Relaxed point defects in Ga2ZnGeN4 (Pmn21)

Each is one defect in a periodic cell, named by the atoms that it adds and removes. Nearby atoms may have rearranged, and its site needn't be the most stable one. Unless it was free, the lattice is the bulk crystal's, which may come from another functional.

Zn in place of one N atom (Ga16Ge8N31Zn9, charge -3), loosely relaxed in r2SCAN+rVV10:
64
Lattice="6.3802 5.4665 -5.1752 6.3802 -5.4665 -5.1752 -6.3802 5.4665 -5.1752" pbc="T T T"
N 6.252 4.5 -13.486
Ga 4.707 3.623 -12.877
Ga 7.944 3.749 -12.949
Zn 3.15 6.353 -12.9
N 1.678 3.696 -11.146
N 6.367 1.065 -11.045
N 8.079 3.653 -11.001
N 1.67 9.113 -10.979
N 9.588 0.881 -10.906
N 4.645 3.618 -10.945
N 3.147 6.328 -10.893
Ga 1.633 1.813 -10.495
Ga 4.71 1.789 -10.314
Ga 7.988 1.83 -10.349
Zn 0.045 4.545 -10.329
Ge 3.137 4.536 -10.332
Zn 6.359 4.513 -10.332
Ga 1.593 7.306 -10.304
Zn -0.008 10.076 -10.332
N 3.252 -1.141 -8.52
N 9.568 -0.98 -8.467
N 3.232 4.641 -8.473
N -1.64 1.79 -8.408
N 4.979 1.821 -8.402
N 7.914 1.818 -8.413
N -1.566 7.329 -8.404
N 1.477 7.348 -8.374
N 6.358 -0.827 -8.319
Zn 1.739 1.788 -8.315
N 6.372 4.559 -8.317
N -0.079 4.769 -8.324
Ga 7.959 -1.844 -7.89
Ga -1.547 3.61 -7.768
Ga 4.718 3.634 -7.774
Ga 4.831 -1.855 -7.74
Ge -0.085 0.868 -7.742
Ge 6.439 0.937 -7.739
Ga 7.96 3.626 -7.74
Ga 1.549 3.85 -7.695
Ge -0.057 6.5 -7.735
Zn 3.187 6.472 -7.743
Zn 3.45 0.713 -7.636
N 6.371 -4.488 -6.01
N 6.401 1.02 -5.872
N -3.114 6.243 -5.923
N 4.734 -1.849 -5.806
N -0.116 0.909 -5.806
N -1.671 3.622 -5.833
N 4.678 3.652 -5.832
N 1.645 3.784 -5.699
N 3.301 0.781 -5.602
Ga 1.599 1.811 -5.491
Ga 4.84 -3.673 -5.16
Ga -1.633 1.812 -5.156
Ge -3.177 4.539 -5.201
Zn -0.058 4.621 -5.164
Ge 3.223 -0.985 -5.127
Ga 4.812 1.846 -5.149
Ge 3.202 4.575 -5.147
N 1.495 1.805 -3.382
N 3.184 -1.087 -3.28
N -1.5 1.834 -3.24
Ge 0.007 0.905 -2.69
Zn 3.157 0.858 -2.737

Zn in place of one N atom (Ga16Ge8N31Zn9, charge +2, atomic moments summing to 0.7 μB), loosely relaxed in r2SCAN+rVV10:
64
Lattice="6.3802 5.4665 -5.1752 6.3802 -5.4665 -5.1752 -6.3802 5.4665 -5.1752" pbc="T T T"
N 6.38 4.619 -13.488
Ga 4.782 3.709 -12.91
Ga 7.978 3.709 -12.91
N 6.38 1.023 -11.05
N 1.693 3.626 -10.991
N 4.689 3.67 -10.977
N 8.071 3.671 -10.977
N 1.685 9.132 -10.996
N 3.197 0.858 -10.906
N 9.563 0.858 -10.906
N 3.172 6.316 -10.884
Ga 4.767 1.844 -10.36
Ga 7.993 1.844 -10.36
Ga 1.602 1.793 -10.343
Ge 3.184 4.543 -10.329
Zn 6.38 4.572 -10.344
Ga 1.606 7.323 -10.332
Zn 0 10.039 -10.337
Zn 0 4.457 -8.832
N 3.191 -0.984 -8.474
N 9.568 -0.985 -8.474
N 3.171 4.468 -8.453
N -1.543 1.72 -8.4
N 1.542 1.72 -8.4
N 4.848 1.865 -8.424
N 7.911 1.865 -8.423
N -1.545 7.378 -8.397
N 1.545 7.378 -8.398
N 6.38 4.64 -8.322
N 6.38 -0.828 -8.236
Ga 4.735 -1.862 -7.818
Ga 8.024 -1.862 -7.818
Ge 6.38 1.033 -7.822
Ge 0 6.561 -7.755
Ge -0.001 0.905 -7.735
Zn 3.25 0.863 -7.731
Zn 9.509 0.863 -7.731
Ga 4.811 3.679 -7.749
Ga 7.949 3.679 -7.749
Zn -3.162 6.375 -7.745
Zn 3.161 6.375 -7.745
Ga -1.807 3.428 -7.63
Ga 1.807 3.428 -7.63
Zn 6.38 -0.865 -5.962
N 6.38 -4.455 -5.869
N 0 1.012 -5.878
N 6.38 1.093 -5.926
N 4.687 -1.841 -5.816
N -1.688 3.629 -5.755
N 1.687 3.629 -5.755
N 4.695 3.666 -5.821
N 3.208 0.85 -5.708
Ga 4.777 -3.674 -5.168
Ge 3.196 -0.924 -5.153
Ga 4.774 1.857 -5.156
Ge -3.209 4.561 -5.158
Zn 0 4.582 -5.179
Ge 3.208 4.561 -5.158
Ga -1.598 1.776 -5.136
Ga 1.598 1.776 -5.136
N 3.208 -0.999 -3.278
N -1.515 1.794 -3.213
N 1.514 1.794 -3.213
Ge 0 0.936 -2.555

Zn in place of one N atom (Ga16Ge8N31Zn9, charge +4, atomic moments summing to 0.6 μB), relaxed in r2SCAN+rVV10:
64
Lattice="6.3802 5.4665 -5.1752 6.3802 -5.4665 -5.1752 -6.3802 5.4665 -5.1752" pbc="T T T"
N 6.374 4.591 -13.484
Ga 4.765 3.624 -12.899
Ga 7.969 3.623 -12.925
N 6.391 0.984 -11.082
Ga 1.764 1.704 -11.136
N 3.321 0.772 -10.971
N 4.667 3.627 -10.976
N 8.043 3.627 -10.999
N 1.672 9.126 -10.994
N 9.532 0.814 -10.91
N 1.615 3.612 -10.917
N 3.177 6.287 -10.909
Ga 7.963 1.813 -10.351
Ga 1.603 7.306 -10.357
Ga 4.817 1.814 -10.344
Ge 3.179 4.52 -10.324
Zn 6.37 4.506 -10.326
Zn 0.006 10.034 -10.338
Zn 0.48 2.673 -9.276
N 3.156 -0.981 -8.47
N 3.186 4.45 -8.452
N 9.571 -0.988 -8.419
N 4.86 1.844 -8.411
N 7.905 1.839 -8.417
N -1.399 1.866 -8.449
N -1.476 7.3 -8.434
N 1.521 7.28 -8.423
N 6.34 -0.812 -8.299
N 0.003 4.577 -8.325
N 6.363 4.607 -8.317
Ga 4.768 -1.811 -7.767
Ga 7.92 -1.734 -7.8
Ge 6.391 0.976 -7.777
Ga 7.959 3.657 -7.754
Ge 0.015 6.435 -7.766
Zn 3.177 6.393 -7.76
Zn 3.367 0.803 -7.683
Zn 9.535 0.904 -7.744
Ga 4.792 3.649 -7.73
Ga -1.648 3.673 -7.689
Ge -0.074 0.809 -7.625
Ga 1.662 3.943 -7.511
N 6.367 -4.456 -5.889
N 6.378 1.075 -5.916
N 4.682 -1.831 -5.823
N 0.005 0.984 -5.805
N -1.687 3.611 -5.786
N 4.695 3.67 -5.8
N 3.177 0.849 -5.71
N 1.671 3.638 -5.682
Ga 4.688 -3.677 -5.254
Zn 6.267 -0.739 -5.285
Ge 3.158 -0.96 -5.179
Ga -1.637 1.804 -5.157
Ga 4.784 1.859 -5.186
Ge -3.199 4.5 -5.161
Ga 1.611 1.797 -5.094
Ge 3.219 4.537 -5.102
Zn -0.053 4.587 -5.139
N 3.182 -1.04 -3.319
N -1.547 1.836 -3.231
N 1.511 1.821 -3.089
Zn 3.315 0.823 -2.704
Ge -0.084 0.902 -2.624

Zn in place of one N atom (Ga16Ge8N31Zn9, charge -2, atomic moments summing to 0.7 μB), loosely relaxed in r2SCAN+rVV10:
64
Lattice="6.3802 5.4665 -5.1752 6.3802 -5.4665 -5.1752 -6.3802 5.4665 -5.1752" pbc="T T T"
N 6.25 4.473 -13.485
Ga 7.932 3.704 -12.952
Ga 4.703 3.589 -12.886
Zn 3.18 6.365 -12.913
N 6.372 1.056 -11.059
N 1.673 3.698 -11.132
N 4.643 3.616 -10.955
N 8.066 3.647 -11.007
N 1.667 9.113 -10.982
N 9.592 0.883 -10.897
N 3.143 6.327 -10.906
Ga 1.642 1.805 -10.537
Ga 7.987 1.826 -10.352
Ga 4.728 1.793 -10.337
Ge 3.141 4.54 -10.339
Zn 6.352 4.505 -10.329
Zn 0.037 4.552 -10.335
Ga 1.584 7.299 -10.32
Zn -0.011 10.075 -10.333
N 3.216 -1.083 -8.508
N 9.573 -0.982 -8.458
N 3.251 4.647 -8.477
N -1.567 1.792 -8.401
Zn 1.727 1.785 -8.355
N 4.955 1.834 -8.411
N 7.917 1.822 -8.412
N -1.559 7.286 -8.42
N 1.484 7.324 -8.389
N 6.348 -0.818 -8.323
N 6.382 4.573 -8.318
N -0.03 4.709 -8.315
Ga 7.953 -1.82 -7.873
Ga -1.548 3.616 -7.766
Ga 4.74 3.658 -7.772
Ga 4.814 -1.84 -7.743
Ge -0.065 0.81 -7.705
Ge 6.434 0.945 -7.745
Ga 7.967 3.636 -7.743
Ga 1.626 3.845 -7.661
Ge -0.042 6.46 -7.749
Zn 3.19 6.472 -7.736
Zn 3.509 0.709 -7.633
N 6.363 -4.484 -6.006
N 6.38 1.02 -5.88
N -3.108 6.244 -5.915
N 4.719 -1.828 -5.808
N -0.116 0.914 -5.786
N -1.679 3.623 -5.83
N 4.675 3.653 -5.831
N 3.234 0.812 -5.656
N 1.648 3.78 -5.685
Ga 1.554 1.836 -5.378
Ga 4.839 -3.658 -5.161
Ga -1.649 1.812 -5.157
Ga 4.789 1.846 -5.161
Ge -3.185 4.538 -5.206
Zn -0.062 4.622 -5.166
Ge 3.197 -0.971 -5.147
Ge 3.207 4.579 -5.135
N 3.193 -1.076 -3.298
N 1.491 1.817 -3.342
N -1.513 1.854 -3.241
Ge -0.011 0.915 -2.681
Zn 3.154 0.855 -2.721

Zn in place of one Ga atom (Ga15Ge8N32Zn9, charge -1), relaxed in r2SCAN+rVV10:
64
Lattice="6.3802 5.4665 -5.1752 6.3802 -5.4665 -5.1752 -6.3802 5.4665 -5.1752" pbc="T T T"
N 6.379 4.623 -13.495
Ga 4.789 3.653 -12.938
Ga 7.972 3.655 -12.948
N 6.391 1.012 -11.07
N 4.698 3.64 -10.998
N 8.063 3.643 -11.004
N 1.672 3.703 -11.018
N 1.688 9.106 -10.998
N 3.246 0.813 -10.937
N 9.56 0.847 -10.91
N 3.198 6.32 -10.91
Ga 4.769 1.806 -10.358
Ga 7.981 1.82 -10.352
Ge 3.175 4.528 -10.362
Zn 6.376 4.563 -10.355
Ga 1.604 7.283 -10.357
Zn 1.601 1.814 -10.346
N 3.193 -1.011 -8.486
N 9.573 -1.004 -8.485
N 3.189 4.466 -8.485
N -1.509 1.822 -8.413
N 4.872 1.826 -8.412
N 7.889 1.825 -8.41
N -1.506 7.295 -8.415
N 1.508 7.293 -8.414
N 6.377 -0.841 -8.329
N 1.516 1.824 -8.344
N -0.002 4.626 -8.32
N 6.381 4.617 -8.33
Ga 4.791 -1.817 -7.767
Ga 7.973 -1.817 -7.751
Ge 0.013 0.944 -7.76
Zn 3.181 0.9 -7.775
Ge 6.377 0.937 -7.764
Zn 9.574 0.898 -7.767
Ga -1.589 3.646 -7.766
Ga 1.591 3.638 -7.769
Ga 4.786 3.652 -7.769
Ga 7.969 3.652 -7.761
Ge -0.001 6.404 -7.763
Zn 3.191 6.364 -7.768
N 6.33 -4.494 -5.911
N -0.005 0.993 -5.883
N 6.377 1.017 -5.895
N 4.697 -1.823 -5.825
N -1.669 3.626 -5.827
N 1.68 3.649 -5.818
N 4.692 3.637 -5.827
N 3.191 0.842 -5.728
Ga 4.792 -3.657 -5.185
Ge 3.192 -0.937 -5.176
Zn 6.389 -0.903 -5.182
Ga -1.595 1.812 -5.175
Ga 1.594 1.817 -5.182
Ga 4.778 1.818 -5.178
Ge -3.176 4.538 -5.187
Ge 3.189 4.533 -5.177
Zn -0.002 4.571 -5.183
Zn 6.385 4.582 -5.183
N 3.19 -1.013 -3.31
N -1.513 1.827 -3.24
N 1.503 1.825 -3.241
Ge -0.005 0.934 -2.575
Zn 3.183 0.9 -2.582

Zn in place of one Ge atom (Ga16Ge7N32Zn9, charge -2), relaxed in r2SCAN+rVV10:
64
Lattice="6.3802 5.4665 -5.1752 6.3802 -5.4665 -5.1752 -6.3802 5.4665 -5.1752" pbc="T T T"
N 6.38 4.502 -13.537
Ga 7.942 3.651 -12.95
Ga 4.818 3.651 -12.95
Zn 3.225 6.377 -12.948
N 6.38 1.01 -11.069
N 4.689 3.627 -10.996
N 8.071 3.627 -10.996
N 1.68 3.662 -11.008
N 1.691 9.1 -11.008
N 3.19 0.836 -10.919
N 9.571 0.836 -10.919
N 3.191 6.315 -10.907
Ga 4.771 1.81 -10.351
Ga 7.989 1.81 -10.351
Ge 3.194 4.536 -10.35
Zn 6.38 4.582 -10.366
Ga 1.597 1.827 -10.32
Zn 0 4.568 -10.346
Ga 1.607 7.283 -10.346
Zn 0 10.044 -10.327
N 3.187 -1.012 -8.482
N 9.573 -1.012 -8.482
N 3.208 4.488 -8.482
N 4.879 1.82 -8.411
N 7.881 1.82 -8.411
N -1.602 1.88 -8.446
N 1.601 1.88 -8.446
N -1.522 7.263 -8.409
N 1.522 7.262 -8.409
N 6.38 -0.839 -8.324
N 0 4.623 -8.317
N 6.38 4.614 -8.302
Ga 4.782 -1.809 -7.763
Ga 7.977 -1.809 -7.763
Zn 0 0.921 -7.754
Zn 3.155 0.91 -7.773
Ge 6.38 0.939 -7.762
Ga -1.6 3.625 -7.779
Ga 1.599 3.625 -7.779
Ga 4.785 3.648 -7.769
Ga 7.975 3.648 -7.769
Ge 0 6.397 -7.767
Zn 3.199 6.367 -7.763
N 6.38 -4.453 -5.898
N 6.38 1.013 -5.891
N 4.699 -1.804 -5.833
N 0 0.986 -5.769
N -1.681 3.647 -5.822
N 1.681 3.648 -5.822
N 4.69 3.634 -5.833
N 3.189 0.849 -5.732
Ge 3.186 -0.93 -5.174
Ga -1.568 1.807 -5.178
Ga 1.569 1.807 -5.178
Ga 4.773 1.817 -5.171
Ge -3.189 4.528 -5.175
Ge 3.19 4.528 -5.175
Zn 0 4.563 -5.188
Ga 4.783 -3.64 -5.145
N 3.172 -0.978 -3.306
N -1.517 1.84 -3.215
N 1.516 1.84 -3.215
Ge 0 0.943 -2.591
Zn 3.181 0.901 -2.588

Zn in place of one Ge atom (Ga16Ge7N32Zn9, charge -1, atomic moments summing to 0.8 μB), relaxed in r2SCAN+rVV10:
64
Lattice="6.3802 5.4665 -5.1752 6.3802 -5.4665 -5.1752 -6.3802 5.4665 -5.1752" pbc="T T T"
N 6.374 4.512 -13.539
Ga 4.817 3.638 -12.948
Ga 7.938 3.644 -12.948
Zn 3.237 6.367 -12.946
N 6.38 1.006 -11.067
N 4.693 3.627 -10.997
N 8.066 3.628 -10.997
N 1.681 3.664 -11.007
N 1.689 9.099 -11.007
N 3.184 0.839 -10.91
N 9.575 0.84 -10.91
N 3.199 6.318 -10.916
Ga 1.591 1.831 -10.352
Ga 4.773 1.81 -10.357
Ga 7.986 1.81 -10.358
Ge 3.198 4.538 -10.355
Zn 6.379 4.578 -10.365
Ga 1.608 7.282 -10.347
Zn 0 10.034 -10.332
N 3.179 -1.005 -8.476
N 9.579 -1.006 -8.477
N -1.564 1.892 -8.455
N 1.562 1.896 -8.453
N 3.208 4.48 -8.484
N 4.864 1.816 -8.41
N 7.895 1.815 -8.41
N -1.528 7.257 -8.41
N 1.525 7.262 -8.409
N 6.379 -0.843 -8.324
N 0.003 4.628 -8.32
N 6.381 4.61 -8.307
Ga 4.78 -1.808 -7.764
Ga 7.978 -1.81 -7.764
Zn 3.141 0.904 -7.77
Ge 6.38 0.93 -7.756
Ga 7.972 3.649 -7.764
Ga -1.589 3.658 -7.764
Ga 1.598 3.659 -7.765
Ga 4.788 3.65 -7.765
Ge 0 6.406 -7.767
Zn 3.199 6.365 -7.762
Zn 0.004 0.894 -7.731
N 6.38 -4.461 -5.899
N 6.38 1.014 -5.891
N 4.699 -1.803 -5.831
N 0.002 0.987 -5.777
N -1.682 3.648 -5.817
N 1.683 3.649 -5.818
N 4.691 3.632 -5.832
N 3.181 0.85 -5.74
Ga 4.79 -3.637 -5.18
Ge 3.182 -0.93 -5.18
Zn 6.381 -0.894 -5.175
Ga -1.569 1.811 -5.169
Ga 1.569 1.814 -5.169
Ga 4.772 1.816 -5.172
Ge -3.195 4.527 -5.172
Ge 3.195 4.527 -5.172
Zn 0 4.564 -5.183
N 3.177 -0.995 -3.308
N -1.516 1.837 -3.213
N 1.517 1.835 -3.212
Ge 0 0.937 -2.596
Zn 3.18 0.895 -2.586

Ga in place of one N atom (Ga17Ge8N31Zn8, charge +2), loosely relaxed in r2SCAN+rVV10:
64
Lattice="6.3802 5.4665 -5.1752 6.3802 -5.4665 -5.1752 -6.3802 5.4665 -5.1752" pbc="T T T"
N 6.38 4.611 -13.488
Ga 4.768 3.731 -12.915
Ga 7.993 3.73 -12.914
N 6.38 1.037 -11.072
N 1.687 3.624 -10.983
N 4.683 3.681 -10.978
N 8.078 3.681 -10.978
N 1.69 9.144 -11.003
N 3.204 0.861 -10.912
N 9.556 0.86 -10.912
N 3.167 6.319 -10.88
Ga 4.773 1.85 -10.37
Ga 7.987 1.85 -10.37
Ga 1.606 1.782 -10.341
Ge 3.179 4.545 -10.327
Zn 6.38 4.573 -10.35
Ga 1.607 7.34 -10.33
Zn 0 10.039 -10.334
Ga -0.004 4.486 -8.691
N 3.218 -0.985 -8.481
N 9.541 -0.986 -8.481
N 3.151 4.466 -8.451
N -1.569 1.654 -8.405
N 1.568 1.656 -8.405
N 4.85 1.873 -8.431
N 7.909 1.874 -8.431
N -1.563 7.422 -8.403
N 1.562 7.422 -8.404
N 6.38 4.642 -8.328
N 6.38 -0.825 -8.243
Ga 4.751 -1.863 -7.814
Ga 8.008 -1.864 -7.815
Ge 6.379 1.033 -7.827
Ga 4.812 3.682 -7.752
Ga 7.948 3.682 -7.751
Ge 0 6.61 -7.798
Zn 3.28 0.843 -7.725
Zn 9.478 0.842 -7.726
Ge -0.001 0.89 -7.739
Zn -3.148 6.384 -7.747
Zn 3.147 6.383 -7.747
Ga -1.847 3.342 -7.633
Ga 1.844 3.345 -7.635
N 6.38 -4.457 -5.868
Zn 6.382 -0.847 -5.896
N 0 1.013 -5.881
N 6.38 1.107 -5.933
N 4.695 -1.842 -5.806
N -1.685 3.62 -5.768
N 1.685 3.621 -5.77
N 4.69 3.678 -5.828
N 3.213 0.852 -5.704
Ga 4.774 -3.685 -5.166
Ge 3.201 -0.921 -5.152
Ga 4.772 1.873 -5.155
Ge -3.198 4.566 -5.162
Zn 0 4.596 -5.204
Ge 3.197 4.565 -5.162
Ga -1.597 1.772 -5.13
Ga 1.596 1.772 -5.131
N 3.229 -1 -3.275
N -1.514 1.789 -3.209
N 1.513 1.789 -3.21
Ge 0 0.933 -2.552

Ga in place of one N atom (Ga17Ge8N31Zn8, charge +4), loosely relaxed in r2SCAN+rVV10:
64
Lattice="6.3802 5.4665 -5.1752 6.3802 -5.4665 -5.1752 -6.3802 5.4665 -5.1752" pbc="T T T"
N 6.381 4.676 -13.525
Ga 4.819 3.671 -12.957
Ga 7.953 3.697 -12.925
N 6.388 1.006 -11.094
N 1.829 9.103 -11.095
N 1.738 3.664 -11.041
N 4.726 3.674 -11.03
N 8.066 3.656 -10.993
N 3.236 6.398 -10.968
N 3.203 0.889 -10.903
N 9.582 0.867 -10.901
Ga 1.621 1.848 -10.362
Ga 7.992 1.83 -10.389
Ga 4.788 1.857 -10.378
Ge 3.235 4.569 -10.399
Zn 6.38 4.601 -10.4
Ga 1.6 7.318 -10.348
Ga -0.999 4.045 -8.563
N 9.595 -1.054 -8.538
N 3.187 4.541 -8.526
N 3.177 -0.958 -8.412
N 1.506 1.851 -8.426
N 4.869 1.875 -8.443
N 7.912 1.897 -8.435
N -1.429 2.036 -8.406
N 6.32 4.709 -8.375
N -1.525 7.307 -8.438
N 1.506 7.314 -8.428
N 6.401 -0.806 -8.321
Ga 7.99 -1.85 -7.824
Ga 4.8 -1.761 -7.76
Zn 9.392 0.693 -7.825
Ge 6.37 1 -7.815
Ga 4.782 3.689 -7.791
Ga 7.822 3.757 -7.85
Zn 3.183 6.412 -7.751
Ge -0.017 6.491 -7.77
Zn 3.211 0.942 -7.749
Ge 0.012 0.98 -7.738
Ga 1.767 3.581 -7.736
Zn -3.179 6.374 -7.741
Ga -2.7 2.914 -7.156
N 6.406 -4.444 -5.865
N 0.013 1.035 -5.885
N 6.398 1.086 -5.936
N 4.729 3.666 -5.859
N 1.692 3.663 -5.845
N 4.749 -1.777 -5.729
N 3.201 0.865 -5.724
N -1.694 3.646 -5.733
Zn 6.494 -0.817 -5.586
Ga 4.785 -3.666 -5.207
Ge 3.167 -0.904 -5.198
Ga 1.613 1.824 -5.174
Ga 4.782 1.851 -5.202
Ge 3.223 4.545 -5.223
Zn 0.012 4.578 -5.212
Zn 6.402 4.586 -5.198
Ge -3.165 4.632 -5.082
Ga -1.51 1.813 -5.038
N 3.311 -1.033 -3.285
N 1.522 1.806 -3.241
N -1.511 1.872 -3.145
Ge 0.006 0.985 -2.551

Ga in place of one N atom (Ga17Ge8N31Zn8, charge +6), loosely relaxed in r2SCAN+rVV10:
64
Lattice="6.3802 5.4665 -5.1752 6.3802 -5.4665 -5.1752 -6.3802 5.4665 -5.1752" pbc="T T T"
N 6.375 4.559 -13.48
Ga 4.746 3.579 -12.893
Ga 7.994 3.62 -12.904
Ga 1.828 1.685 -11.195
N 6.386 0.962 -11.097
N 3.356 0.755 -10.972
N 4.668 3.628 -10.975
N 8.079 3.626 -10.986
N 1.689 9.161 -10.973
N 9.451 0.759 -10.935
N 1.595 3.593 -10.894
N 3.185 6.284 -10.895
Ga 4.822 1.814 -10.35
Ga 7.936 1.816 -10.36
Ge 3.184 4.51 -10.307
Zn 6.387 4.473 -10.28
Ga 1.628 7.354 -10.345
Zn 0.018 10.044 -10.328
Ga 0.133 2.872 -9.692
N -1.158 1.934 -8.516
N 3.178 4.424 -8.452
N 3.179 -0.991 -8.44
N 9.565 -0.999 -8.414
N 4.857 1.864 -8.427
N 7.916 1.858 -8.436
N 0.015 4.551 -8.377
N -1.479 7.285 -8.448
N 1.527 7.286 -8.423
N 6.338 -0.795 -8.274
N 6.374 4.608 -8.278
Zn -3.032 6.25 -7.887
Ga 7.904 -1.741 -7.816
Ge 6.39 1.018 -7.816
Ge 0.018 6.449 -7.778
Zn 3.165 6.376 -7.789
Ga 4.791 -1.824 -7.745
Zn 3.445 0.772 -7.655
Zn 9.413 0.843 -7.695
Ga 4.79 3.654 -7.72
Ga 7.975 3.661 -7.726
Ga -1.626 3.673 -7.637
Ge -0.23 0.683 -7.536
Ga 1.646 4.002 -7.515
N 6.39 1.236 -5.969
N 6.387 -4.395 -5.84
N 0 0.958 -5.778
N -1.672 3.593 -5.756
N 4.693 3.712 -5.793
N 4.77 -1.887 -5.746
N 3.21 0.824 -5.697
N 1.651 3.592 -5.703
Zn 6.246 -0.493 -5.359
Ga 4.587 -3.811 -5.295
Ga 4.774 1.913 -5.187
Ge 3.19 -0.98 -5.14
Ga -1.634 1.801 -5.111
Ga 1.631 1.761 -5.099
Ge -3.176 4.503 -5.134
Ge 3.184 4.496 -5.1
Zn -0.048 4.577 -5.123
N 3.212 -1.077 -3.295
N -1.544 1.825 -3.189
N 1.525 1.811 -3.071
Ge -0.072 0.9 -2.606

Ga in place of one N atom (Ga17Ge8N31Zn8, charge -2), loosely relaxed in r2SCAN+rVV10:
64
Lattice="6.3802 5.4665 -5.1752 6.3802 -5.4665 -5.1752 -6.3802 5.4665 -5.1752" pbc="T T T"
N 6.27 4.517 -13.48
Ga 4.716 3.622 -12.888
Ga 7.949 3.719 -12.95
Zn 3.158 6.358 -12.908
N 3.262 0.784 -11.08
N 6.372 1.054 -11.052
N 1.677 3.704 -11.136
N 4.649 3.621 -10.954
N 8.074 3.649 -11.005
N 1.67 9.116 -10.98
N 9.581 0.873 -10.907
N 3.156 6.329 -10.899
Ga 1.617 1.814 -10.574
Ga 4.729 1.792 -10.324
Ga 7.986 1.828 -10.349
Ge 3.145 4.542 -10.336
Zn 6.361 4.514 -10.342
Zn 0.036 4.552 -10.333
Ga 1.592 7.303 -10.315
Zn -0.011 10.067 -10.331
N 3.242 -1.127 -8.512
N 9.571 -0.981 -8.472
N 3.226 4.62 -8.472
N -1.613 1.796 -8.404
Ga 1.747 1.786 -8.37
N 4.971 1.824 -8.406
N 7.916 1.82 -8.412
N -1.556 7.323 -8.411
N 1.48 7.334 -8.385
N 6.359 -0.827 -8.324
N 6.374 4.564 -8.328
N -0.072 4.746 -8.32
Ga 7.959 -1.821 -7.874
Ga -1.563 3.62 -7.766
Ga 4.733 3.64 -7.775
Ga 4.827 -1.853 -7.744
Ge -0.09 0.865 -7.726
Ge 6.434 0.94 -7.745
Ga 7.961 3.63 -7.742
Ga 1.554 3.864 -7.68
Ge -0.051 6.487 -7.741
Zn 3.186 6.461 -7.747
Zn 3.47 0.707 -7.624
N 6.351 -4.494 -6.006
N 6.394 1.017 -5.878
N 4.725 -1.84 -5.807
N -0.087 0.931 -5.809
N -1.673 3.625 -5.833
N 4.68 3.649 -5.834
N 1.651 3.747 -5.707
N 3.262 0.801 -5.61
Ga 1.587 1.814 -5.34
Ga 4.824 -3.667 -5.162
Ga -1.631 1.816 -5.162
Ga 4.806 1.843 -5.156
Ge -3.178 4.537 -5.198
Zn -0.052 4.615 -5.167
Ge 3.203 4.568 -5.151
Ge 3.209 -0.978 -5.137
N 3.182 -1.076 -3.289
N 1.494 1.809 -3.322
N -1.506 1.834 -3.246
Ge -0.013 0.898 -2.68
Zn 3.175 0.856 -2.718

Ga in place of one N atom (Ga17Ge8N31Zn8, charge +3, atomic moments summing to 0.8 μB), loosely relaxed in r2SCAN+rVV10:
64
Lattice="6.3802 5.4665 -5.1752 6.3802 -5.4665 -5.1752 -6.3802 5.4665 -5.1752" pbc="T T T"
N 6.38 4.622 -13.49
Ga 4.787 3.705 -12.913
Ga 7.973 3.705 -12.913
N 6.38 1.018 -11.048
N 1.693 3.632 -10.982
N 4.692 3.665 -10.983
N 8.068 3.666 -10.983
N 1.687 9.134 -10.999
N 3.198 0.86 -10.903
N 9.562 0.86 -10.904
N 3.179 6.321 -10.889
Ga 1.604 1.79 -10.354
Ga 4.765 1.845 -10.355
Ga 7.995 1.845 -10.355
Ge 3.197 4.548 -10.339
Zn 6.38 4.572 -10.349
Ga 1.61 7.325 -10.341
Zn 0 10.042 -10.338
Ga -0.003 4.37 -8.828
N 3.186 -0.985 -8.471
N 9.574 -0.985 -8.471
N 3.187 4.482 -8.462
N -1.534 1.735 -8.407
N 1.532 1.736 -8.407
N 4.847 1.87 -8.421
N 7.912 1.87 -8.421
N -1.542 7.363 -8.406
N 1.542 7.363 -8.406
N 6.38 4.653 -8.332
N 6.38 -0.824 -8.237
Ga 4.736 -1.856 -7.821
Ga 8.023 -1.857 -7.822
Ge 6.38 1.037 -7.824
Ge 0 0.904 -7.725
Zn 3.256 0.855 -7.733
Zn 9.503 0.854 -7.734
Ga 4.832 3.685 -7.749
Ga 7.927 3.685 -7.749
Zn -3.166 6.383 -7.739
Zn 3.165 6.382 -7.74
Ge 0 6.588 -7.738
Ga -1.935 3.379 -7.598
Ga 1.933 3.381 -7.6
Zn 6.381 -0.855 -5.975
N 6.38 -4.453 -5.869
N 0 1.015 -5.874
N 6.38 1.095 -5.924
N 4.688 -1.834 -5.806
N -1.689 3.632 -5.758
N 1.689 3.632 -5.759
N 4.694 3.668 -5.824
N 3.201 0.854 -5.714
Ga 4.775 -3.676 -5.179
Ge 3.183 -0.919 -5.163
Ga 4.77 1.859 -5.166
Ge -3.214 4.568 -5.153
Zn 0 4.579 -5.18
Ge 3.214 4.568 -5.153
Ga -1.594 1.774 -5.126
Ga 1.594 1.774 -5.127
N 3.193 -0.985 -3.285
N -1.516 1.801 -3.208
N 1.515 1.801 -3.208
Ge 0 0.944 -2.553
